Relaxed structures from a DFT study of Sb on Cu's site in Cu (Fm-3m)

They can include metastable forms and reference structures, such as a clean host or a free molecule. Learned potentials proposed many of the starting structures, and made any amorphous part.

A periodic cell (Cu107Sb), relaxed in PBEsol:
108
Lattice="0 0 10.6901 10.6901 0 0 0 10.6901 0" pbc="T T T"
Cu 1.779 0.003 1.791
Cu 5.28 0.003 1.841
Cu 8.97 0.003 1.841
Cu 0.014 1.798 1.791
Cu 3.546 1.798 1.791
Cu 7.124 1.847 1.841
Cu 1.78 3.575 1.786
Cu 5.33 3.582 1.791
Cu 8.919 3.582 1.791
Cu 0.006 5.348 1.786
Cu 3.553 5.349 1.786
Cu 7.124 5.349 1.791
Cu 1.779 7.122 1.786
Cu 5.33 7.114 1.791
Cu 8.919 7.114 1.791
Cu 7.124 8.849 1.842
Cu 0.014 8.899 1.791
Cu 3.546 8.899 1.791
Cu 0.017 0.003 3.579
Cu 3.542 0.003 3.579
Cu 7.124 0.003 3.585
Cu 1.779 1.793 3.568
Cu 5.33 1.798 3.576
Cu 8.919 1.797 3.576
Cu 0.006 3.575 3.568
Cu 3.553 3.575 3.568
Cu 7.125 3.586 3.579
Cu 1.78 5.348 3.566
Cu 5.335 5.348 3.568
Cu 8.915 5.348 3.568
Cu 0.006 7.122 3.568
Cu 3.553 7.122 3.568
Cu 7.125 7.111 3.579
Cu 1.78 8.904 3.568
Cu 5.33 8.9 3.576
Cu 8.919 8.899 3.575
Cu 1.779 0.003 5.341
Cu 5.33 0.003 5.342
Cu 8.92 0.003 5.342
Cu 0.006 1.793 5.341
Cu 3.553 1.793 5.341
Cu 7.125 1.798 5.342
Cu 1.779 3.573 5.342
Cu 5.335 3.575 5.341
Cu 8.914 3.575 5.341
Cu 0.004 5.348 5.341
Cu 3.555 5.348 5.342
Cu 7.125 5.348 5.341
Cu 1.779 7.124 5.341
Cu 5.335 7.122 5.341
Cu 8.914 7.122 5.341
Cu 0.006 8.903 5.341
Cu 3.553 8.904 5.342
Cu 7.125 8.899 5.342
Cu 0.018 0.003 7.103
Cu 3.541 0.004 7.103
Cu 7.124 0.003 7.1
Cu 1.779 1.793 7.115
Cu 5.329 1.798 7.107
Cu 8.919 1.798 7.107
Cu 0.006 3.575 7.115
Cu 3.553 3.575 7.115
Cu 7.125 3.587 7.103
Cu 1.779 5.349 7.117
Cu 5.335 5.348 7.115
Cu 8.914 5.348 7.115
Cu 0.006 7.122 7.115
Cu 3.553 7.122 7.115
Cu 7.125 7.11 7.103
Cu 1.779 8.904 7.115
Cu 5.33 8.899 7.107
Cu 8.919 8.898 7.107
Cu 5.278 0.004 8.841
Cu 8.971 0.003 8.84
Cu 7.125 1.85 8.84
Cu 7.125 8.847 8.84
Cu 1.779 0.003 8.892
Cu 0.014 1.798 8.892
Cu 3.545 1.798 8.892
Cu 1.779 3.575 8.897
Cu 5.33 3.583 8.892
Cu 8.919 3.583 8.892
Cu 0.006 5.348 8.897
Cu 3.553 5.348 8.897
Cu 7.124 5.349 8.892
Cu 1.779 7.122 8.897
Cu 5.33 7.114 8.892
Cu 8.919 7.114 8.892
Cu 0.014 8.898 8.892
Cu 3.545 8.899 8.892
Cu 0.022 0.003 10.687
Cu 3.536 0.004 10.687
Sb 7.125 0.003 10.684
Cu 1.779 1.798 10.687
Cu 5.279 1.848 10.686
Cu 8.97 1.849 10.686
Cu 0.017 3.587 10.686
Cu 3.541 3.586 10.686
Cu 7.124 3.591 10.686
Cu 1.78 5.348 10.687
Cu 5.33 5.349 10.687
Cu 8.919 5.348 10.687
Cu 0.018 7.11 10.687
Cu 3.542 7.111 10.686
Cu 7.124 7.106 10.687
Cu 5.279 8.849 10.686
Cu 8.97 8.848 10.687
Cu 1.779 8.899 10.687
